Relaxed crystal structures

ZrS2Br2 (C2/m), relaxed in r2SCAN+rVV10:
{"group": "C2/m", "cell": {"a": 6.724, "b": 12.09, "c": 6.939, "beta": 111}, "sites": [["Zr", "4g", 0, 0.1407, 0], ["S", "4i", 0.1365, 0, 0.3078], ["S", "4i", 0.3127, 0, 0.1184], ["Br", "8j", 0.2324, 0.2068, 0.7546]]}

CoSBr (F-43m), relaxed in r2SCAN+rVV10:
{"group": "F-43m", "cell": {"a": 9.76}, "sites": [["Co", "16e", 0.6173, 0.6173, 0.6173], ["S", "16e", 0.3938, 0.3938, 0.3938], ["Br", "16e", 0.8723, 0.8723, 0.8723]]}

WSBr (F-43m), relaxed in r2SCAN+rVV10:
{"group": "F-43m", "cell": {"a": 9.945}, "sites": [["W", "16e", 0.5974, 0.5974, 0.5974], ["S", "16e", 0.3662, 0.3662, 0.3662], ["Br", "16e", 0.8719, 0.8719, 0.8719]]}

SBr3Cl (I-43m), relaxed in r2SCAN+rVV10:
{"group": "I-43m", "cell": {"a": 10.366}, "sites": [["S", "8c", 0.1408, 0.1408, 0.1408], ["Cl", "8c", 0.8784, 0.8784, 0.8784], ["Br", "24g", 0.1265, 0.1265, 0.3585]]}

PdS2Br6 (C2), relaxed in r2SCAN+rVV10:
{"group": "C2", "cell": {"a": 9.869, "b": 7.009, "c": 9.208, "beta": 117.05}, "sites": [["Pd", "2a", 0, 0, 0], ["S", "4c", 0.9616, 0.2487, 0.8284], ["Br", "4c", 0.9738, 0.7547, 0.7928], ["Br", "4c", 0.77, 0.2137, 0.5838], ["Br", "4c", 0.1707, 0.2411, 0.7919]]}

TcSBr (I-4m2), relaxed in r2SCAN+rVV10:
{"group": "I-4m2", "cell": {"a": 7.377, "c": 9.067}, "sites": [["Tc", "8i", 0.2208, 0, 0.0936], ["S", "8i", 0.2136, 0, 0.8454], ["Br", "8i", 0.274, 0, 0.3909]]}

TcSBr (F-43m), no spin, relaxed in r2SCAN+rVV10:
{"group": "F-43m", "cell": {"a": 10.039}, "sites": [["Tc", "16e", 0.0952, 0.0952, 0.0952], ["S", "16e", 0.8728, 0.8728, 0.8728], ["Br", "16e", 0.3689, 0.3689, 0.3689]]}

NbSBr (I-4m2), relaxed in r2SCAN+rVV10:
{"group": "I-4m2", "cell": {"a": 7.215, "c": 10.325}, "sites": [["Nb", "8i", 0.2001, 0, 0.1026], ["S", "8i", 0.2639, 0, 0.873], ["Br", "8i", 0.2526, 0, 0.3709]]}
